Relaxed structures: R-3m NaYS2(10-14) on P63/mmc MoSe2(0001)

3 cells of NaYS2(10-14) on 10 of MoSe2(0001), with [3-2-1-1] along [5-4-10]; the film is strained by +2.0% and −2.0% in the plane and +0.3% along its normal. The learned potential PET-MAD placed the film on the substrate, for up to three pairs of terminations. DFT then relaxed up to 6 Å on each side of the interface, with the rest of the substrate held and the rest of the film rigid, and the same atoms of each slab alone.

The interface (40 Mo, 21 Na, 42 S, 80 Se and 21 Y atoms), relaxed in r2SCAN+rVV10:
204
Lattice="-1.655 8.5995 0 -9.9299 -5.733 0 0 0 57.6" pbc="T T F"
Se -9.925 -1.911 7.148
Se -6.615 -1.911 7.148
Se -8.27 0.955 7.148
Se -4.96 0.955 7.148
Se -1.65 0.955 7.148
Se -9.925 3.822 7.148
Se -6.615 3.822 7.148
Se -3.305 3.822 7.148
Se -4.96 6.688 7.148
Se -1.65 6.688 7.148
Mo -9.927 -3.823 8.802
Mo -8.272 -0.956 8.802
Mo -4.962 -0.956 8.802
Mo -9.927 1.91 8.802
Mo -6.617 1.91 8.802
Mo -3.307 1.91 8.802
Mo -8.272 4.777 8.802
Mo -4.962 4.777 8.802
Mo -1.652 4.777 8.802
Mo -3.307 7.643 8.802
Se -9.928 -1.913 10.451
Se -6.617 -1.912 10.451
Se -8.273 0.954 10.451
Se -4.963 0.954 10.451
Se -1.653 0.954 10.451
Se -9.928 3.82 10.451
Se -6.617 3.821 10.451
Se -3.308 3.82 10.451
Se -4.963 6.687 10.451
Se -1.653 6.687 10.451
Se -9.93 -3.822 13.736
Se -6.62 -3.822 13.736
Se -8.275 -0.956 13.736
Se -4.965 -0.956 13.736
Se -1.655 -0.956 13.736
Se -9.93 1.911 13.736
Se -6.62 1.911 13.736
Se -3.31 1.911 13.736
Se -4.965 4.777 13.736
Se -1.655 4.778 13.736
Mo -8.275 -4.777 15.395
Mo -9.93 -1.911 15.395
Mo -6.62 -1.911 15.395
Mo -3.31 -1.911 15.395
Mo -8.275 0.955 15.395
Mo -4.965 0.955 15.395
Mo -1.655 0.956 15.395
Mo -6.62 3.822 15.395
Mo -3.31 3.822 15.395
Mo -1.655 6.689 15.395
Se -9.93 -3.822 17.055
Se -6.62 -3.822 17.055
Se -8.275 -0.956 17.055
Se -4.965 -0.956 17.055
Se -1.655 -0.956 17.055
Se -9.93 1.911 17.055
Se -6.62 1.911 17.055
Se -3.31 1.911 17.055
Se -4.965 4.777 17.055
Se -1.655 4.778 17.055
Se -8.275 -4.777 20.299
Se -9.93 -1.911 20.299
Se -6.62 -1.911 20.299
Se -3.31 -1.911 20.299
Se -8.275 0.955 20.299
Se -4.965 0.955 20.299
Se -1.655 0.956 20.299
Se -6.62 3.822 20.299
Se -3.31 3.822 20.299
Se -1.655 6.689 20.299
Mo -9.93 -3.822 21.958
Mo -6.62 -3.822 21.958
Mo -8.275 -0.956 21.958
Mo -4.965 -0.956 21.958
Mo -1.655 -0.956 21.958
Mo -9.93 1.911 21.958
Mo -6.62 1.911 21.958
Mo -3.31 1.911 21.958
Mo -4.965 4.777 21.958
Mo -1.655 4.778 21.958
Se -8.275 -4.777 23.618
Se -9.93 -1.911 23.618
Se -6.62 -1.911 23.618
Se -3.31 -1.911 23.618
Se -8.275 0.955 23.618
Se -4.965 0.955 23.618
Se -1.655 0.956 23.618
Se -6.62 3.822 23.618
Se -3.31 3.822 23.618
Se -1.655 6.689 23.618
Se -9.935 -3.818 26.84
Se -6.617 -3.812 26.844
Se -8.283 -0.961 26.839
Se -1.661 -0.947 26.846
Se -9.941 1.918 26.832
Se -6.631 1.918 26.845
Se -1.671 4.773 26.845
Se -4.963 -0.951 26.851
Se -3.323 1.914 26.851
Se -4.973 4.785 26.854
Mo -8.275 -4.769 28.494
Mo -9.941 -1.911 28.497
Mo -6.623 -1.903 28.503
Mo -3.307 -1.903 28.511
Mo -8.295 0.952 28.484
Mo -4.981 0.957 28.503
Mo -1.657 0.965 28.502
Mo -6.629 3.828 28.508
Mo -3.326 3.823 28.509
Mo -1.66 6.69 28.491
Se -9.941 1.92 30.143
Se -9.924 -3.82 30.155
Se -6.625 -3.808 30.159
Se -8.288 -0.955 30.152
Se -4.959 -0.95 30.164
Se -1.635 -0.939 30.159
Se -6.657 1.904 30.151
Se -3.325 1.903 30.16
Se -4.975 4.787 30.169
Se -1.667 4.78 30.155
S -1.67 1.841 33.349
S -9.411 3.756 33.347
Na -9.062 -2.371 33.432
S -5.517 2.819 33.357
Na -2.988 4.318 33.409
Na -6.861 5.279 33.425
S -6.481 -0.767 33.497
S -10.324 0.179 33.488
Y -4.053 0.6 33.538
Y -7.904 1.569 33.537
S -4.288 6.855 33.506
Y -1.857 8.23 33.531
Y -6.528 -0.891 36.23
Y -10.388 0.061 36.225
S -4.11 0.467 36.192
S -7.971 1.428 36.191
Na -1.556 1.997 36.221
Na -5.411 2.958 36.225
Na -9.285 3.91 36.221
Y -4.324 6.745 36.23
S -1.907 8.107 36.186
S -8.935 -2.222 36.32
S -2.864 4.465 36.318
S -6.735 5.421 36.321
S -6.549 -0.926 38.984
S -10.411 0.03 38.984
S -4.342 6.719 38.984
Y -8.968 -2.273 39.059
Na -4.004 0.593 39.059
Na -7.866 1.549 39.059
S -1.46 2.112 39.134
S -5.321 3.067 39.134
S -9.183 4.023 39.134
Y -2.9 4.416 39.059
Y -6.762 5.371 39.059
Na -1.797 8.237 39.059
S -9.021 -2.323 41.803
S -2.953 4.365 41.803
S -6.814 5.321 41.803
Na -6.476 -0.805 41.878
Na -10.338 0.151 41.878
Y -1.511 2.062 41.878
Y -5.372 3.018 41.878
Y -9.234 3.973 41.878
Na -4.27 6.839 41.878
S -3.932 0.714 41.953
S -7.793 1.67 41.953
S -1.725 8.358 41.953
S -1.563 2.012 44.623
S -5.425 2.967 44.623
S -9.287 3.923 44.623
Na -8.948 -2.202 44.698
Y -3.983 0.664 44.698
Y -7.844 1.62 44.698
Na -2.88 4.486 44.698
Na -6.742 5.442 44.698
Y -1.776 8.309 44.698
S -6.404 -0.684 44.773
S -10.266 0.272 44.773
S -4.197 6.96 44.773
S -4.016 0.614 47.438
S -7.877 1.57 47.438
S -1.809 8.258 47.438
S -8.841 -2.081 47.538
Y -6.423 -0.712 47.531
Y -10.284 0.243 47.531
Na -1.468 2.119 47.542
Na -5.329 3.074 47.542
Na -9.191 4.03 47.542
S -2.773 4.607 47.538
S -6.635 5.563 47.538
Y -4.216 6.931 47.531
Y -8.9 -2.235 50.178
Y -2.832 4.454 50.178
Y -6.693 5.409 50.178
S -6.486 -0.856 50.262
S -10.348 0.1 50.262
Na -3.9 0.75 50.339
Na -7.761 1.706 50.339
S -4.279 6.788 50.262
Na -1.693 8.395 50.339
S -1.342 2.271 50.464
S -5.203 3.227 50.464
S -9.065 4.182 50.464

The strained slab of R-3m NaYS2(10-14) alone (21 Na, 42 S and 21 Y atoms), relaxed in r2SCAN+rVV10:
84
Lattice="-1.655 8.5995 0 -9.9299 -5.733 0 0 0 30.24" pbc="T T F"
S -1.675 1.86 6.537
S -5.537 2.815 6.535
S -9.4 3.769 6.54
Na -9.073 -2.368 6.66
S -6.462 -0.745 6.733
S -10.325 0.211 6.732
Na -3.002 4.325 6.658
Na -6.87 5.275 6.661
S -4.256 6.9 6.733
Y -4.051 0.633 6.821
Y -7.911 1.585 6.821
Y -1.846 8.278 6.822
Na -9.275 3.919 9.442
Y -6.527 -0.891 9.467
Y -10.389 0.061 9.463
S -4.111 0.478 9.461
S -7.972 1.431 9.459
Na -1.554 2.01 9.458
Na -5.411 2.968 9.452
Y -4.319 6.754 9.464
S -1.903 8.118 9.459
S -8.937 -2.217 9.559
S -2.868 4.471 9.558
S -6.731 5.428 9.559
S -6.547 -0.92 12.225
S -10.408 0.036 12.225
S -4.34 6.724 12.225
Y -8.966 -2.267 12.3
Na -4.002 0.599 12.3
Na -7.863 1.554 12.3
Y -2.898 4.421 12.3
Y -6.759 5.377 12.3
Na -1.795 8.243 12.3
S -1.457 2.118 12.375
S -5.319 3.073 12.375
S -9.181 4.029 12.375
S -9.019 -2.318 15.044
S -2.951 4.371 15.044
S -6.812 5.326 15.044
Na -6.474 -0.799 15.119
Na -10.336 0.157 15.119
Y -1.508 2.068 15.119
Y -5.37 3.023 15.119
Y -9.232 3.979 15.119
Na -4.267 6.845 15.119
S -3.93 0.72 15.194
S -7.791 1.675 15.194
S -1.723 8.364 15.194
Na -8.946 -2.197 17.938
Y -3.981 0.67 17.939
Y -7.842 1.626 17.939
S -1.561 2.018 17.863
S -5.423 2.973 17.863
S -9.285 3.929 17.863
Na -2.878 4.492 17.938
Na -6.74 5.447 17.938
Y -1.774 8.314 17.939
S -6.402 -0.678 18.014
S -10.264 0.277 18.014
S -4.195 6.966 18.014
S -4.014 0.62 20.679
S -7.875 1.575 20.679
S -1.807 8.264 20.679
S -8.839 -2.076 20.779
Y -6.421 -0.707 20.772
Y -10.282 0.249 20.772
Na -1.465 2.125 20.783
Na -5.327 3.08 20.783
Na -9.189 4.035 20.783
S -2.771 4.613 20.779
S -6.632 5.568 20.779
Y -4.214 6.937 20.772
Y -8.898 -2.229 23.419
Y -2.829 4.46 23.419
Y -6.691 5.415 23.419
S -6.484 -0.85 23.503
S -10.345 0.106 23.503
S -4.277 6.794 23.503
Na -3.897 0.756 23.58
Na -7.759 1.712 23.58
Na -1.691 8.4 23.58
S -1.339 2.277 23.705
S -5.201 3.232 23.705
S -9.063 4.188 23.705
